Relaxed structures from a DFT study of AlH3F adsorbed on Ir(111)

They can include metastable forms and reference structures, such as a clean host or a free molecule. Learned potentials proposed many of the starting structures, and made any amorphous part.

A slab (AlFH3Ir96), relaxed in rev-vdW-DF2 with the first 64 atoms held:
101
Lattice="10.9144 0 0 -5.4572 9.4522 0 0 0 27.5" pbc="T T F"
Ir 1.364 0.788 6
Ir 4.093 0.788 6
Ir 6.822 0.788 6
Ir 9.55 0.788 6
Ir 0 3.151 6
Ir 2.729 3.151 6
Ir 5.457 3.151 6
Ir 8.186 3.151 6
Ir -1.364 5.514 6
Ir 1.364 5.514 6
Ir 4.093 5.514 6
Ir 6.822 5.514 6
Ir -2.729 7.877 6
Ir 0 7.877 6
Ir 2.729 7.877 6
Ir 5.457 7.877 6
Ir 0 0 8.228
Ir 2.729 0 8.228
Ir 5.457 0 8.228
Ir 8.186 0 8.228
Ir -1.364 2.363 8.228
Ir 1.364 2.363 8.228
Ir 4.093 2.363 8.228
Ir 6.822 2.363 8.228
Ir -2.729 4.726 8.228
Ir 0 4.726 8.228
Ir 2.729 4.726 8.228
Ir 5.457 4.726 8.228
Ir -4.093 7.089 8.228
Ir -1.364 7.089 8.228
Ir 1.364 7.089 8.228
Ir 4.093 7.089 8.228
Ir 0 1.575 10.456
Ir 2.729 1.575 10.456
Ir 5.457 1.575 10.456
Ir 8.186 1.575 10.456
Ir -1.364 3.938 10.456
Ir 1.364 3.938 10.456
Ir 4.093 3.938 10.456
Ir 6.822 3.938 10.456
Ir -2.729 6.301 10.456
Ir 0 6.301 10.456
Ir 2.729 6.301 10.456
Ir 5.457 6.301 10.456
Ir -4.093 8.665 10.456
Ir -1.364 8.665 10.456
Ir 1.364 8.665 10.456
Ir 4.093 8.665 10.456
Ir 1.364 0.788 12.684
Ir 4.093 0.788 12.684
Ir 6.822 0.788 12.684
Ir 9.55 0.788 12.684
Ir 0 3.151 12.684
Ir 2.729 3.151 12.684
Ir 5.457 3.151 12.684
Ir 8.186 3.151 12.684
Ir -1.364 5.514 12.684
Ir 1.364 5.514 12.684
Ir 4.093 5.514 12.684
Ir 6.822 5.514 12.684
Ir -2.729 7.877 12.684
Ir 0 7.877 12.684
Ir 2.729 7.877 12.684
Ir 5.457 7.877 12.684
Ir 1.379 2.343 14.911
Ir 4.087 2.339 14.914
Ir -1.351 2.355 14.9
Ir 6.814 2.352 14.897
Ir -2.723 4.738 14.897
Ir 0.006 4.726 14.903
Ir 2.734 4.717 14.89
Ir 5.46 4.724 14.9
Ir -4.075 7.107 14.914
Ir -1.367 7.107 14.91
Ir 1.365 7.089 14.891
Ir 4.103 7.089 14.89
Ir -5.432 9.45 14.911
Ir -2.724 9.45 14.944
Ir -0.017 9.446 14.91
Ir 2.731 9.447 14.903
Ir -0.024 1.589 17.077
Ir 5.501 1.585 17.076
Ir 8.196 1.574 17.076
Ir -1.359 3.93 17.076
Ir 6.838 3.929 17.076
Ir 1.365 3.956 17.07
Ir 4.118 3.954 17.071
Ir -2.715 6.258 17.076
Ir 0.026 6.269 17.073
Ir 2.743 6.293 17.073
Ir 5.457 6.272 17.071
Ir 1.406 8.659 17.073
Ir 4.078 8.655 17.07
Ir 2.735 1.656 17.209
Ir -4.159 8.618 17.209
Ir -1.27 8.61 17.214
H 2.74 2.006 18.801
H -4.459 8.439 18.801
H -0.958 8.429 18.802
Al -2.71 9.442 19.041
F -2.709 9.442 20.695

A slab (AlFH3Ir96), relaxed in rev-vdW-DF2 with the first 64 atoms held:
101
Lattice="10.9144 0 0 -5.4572 9.4522 0 0 0 27.5" pbc="T T F"
Ir 1.364 0.788 6
Ir 4.093 0.788 6
Ir 6.822 0.788 6
Ir 9.55 0.788 6
Ir 0 3.151 6
Ir 2.729 3.151 6
Ir 5.457 3.151 6
Ir 8.186 3.151 6
Ir -1.364 5.514 6
Ir 1.364 5.514 6
Ir 4.093 5.514 6
Ir 6.822 5.514 6
Ir -2.729 7.877 6
Ir 0 7.877 6
Ir 2.729 7.877 6
Ir 5.457 7.877 6
Ir 0 0 8.228
Ir 2.729 0 8.228
Ir 5.457 0 8.228
Ir 8.186 0 8.228
Ir -1.364 2.363 8.228
Ir 1.364 2.363 8.228
Ir 4.093 2.363 8.228
Ir 6.822 2.363 8.228
Ir -2.729 4.726 8.228
Ir 0 4.726 8.228
Ir 2.729 4.726 8.228
Ir 5.457 4.726 8.228
Ir -4.093 7.089 8.228
Ir -1.364 7.089 8.228
Ir 1.364 7.089 8.228
Ir 4.093 7.089 8.228
Ir 0 1.575 10.456
Ir 2.729 1.575 10.456
Ir 5.457 1.575 10.456
Ir 8.186 1.575 10.456
Ir -1.364 3.938 10.456
Ir 1.364 3.938 10.456
Ir 4.093 3.938 10.456
Ir 6.822 3.938 10.456
Ir -2.729 6.301 10.456
Ir 0 6.301 10.456
Ir 2.729 6.301 10.456
Ir 5.457 6.301 10.456
Ir -4.093 8.665 10.456
Ir -1.364 8.665 10.456
Ir 1.364 8.665 10.456
Ir 4.093 8.665 10.456
Ir 1.364 0.788 12.684
Ir 4.093 0.788 12.684
Ir 6.822 0.788 12.684
Ir 9.55 0.788 12.684
Ir 0 3.151 12.684
Ir 2.729 3.151 12.684
Ir 5.457 3.151 12.684
Ir 8.186 3.151 12.684
Ir -1.364 5.514 12.684
Ir 1.364 5.514 12.684
Ir 4.093 5.514 12.684
Ir 6.822 5.514 12.684
Ir -2.729 7.877 12.684
Ir 0 7.877 12.684
Ir 2.729 7.877 12.684
Ir 5.457 7.877 12.684
Ir 5.458 0 14.901
Ir 8.192 0.001 14.903
Ir -1.367 2.371 14.896
Ir 1.369 2.36 14.891
Ir 4.106 2.372 14.896
Ir 6.828 2.375 14.897
Ir -0.009 4.725 14.897
Ir 2.746 4.726 14.897
Ir 5.48 4.734 14.934
Ir 8.177 4.731 14.936
Ir -1.371 7.078 14.897
Ir 1.367 7.083 14.903
Ir 4.106 7.082 14.897
Ir 6.826 7.065 14.934
Ir -5.448 9.437 14.897
Ir -2.73 9.436 14.896
Ir 8.208 1.547 17.072
Ir 0.017 1.569 17.074
Ir 2.74 1.569 17.075
Ir 5.459 1.552 17.07
Ir -1.312 3.908 17.08
Ir 1.378 3.927 17.074
Ir 4.068 3.912 17.078
Ir 0.036 6.296 17.072
Ir 2.716 6.295 17.07
Ir -4.082 8.7 17.078
Ir -1.343 8.674 17.07
Ir 1.372 8.66 17.075
Ir 4.093 8.678 17.07
Ir 6.838 3.864 17.22
Ir -2.656 6.324 17.22
Ir 5.405 6.332 17.228
H 6.856 3.481 18.802
H -2.314 6.499 18.802
H 5.064 6.527 18.807
Al 6.826 5.511 19.075
F 6.829 5.51 20.728
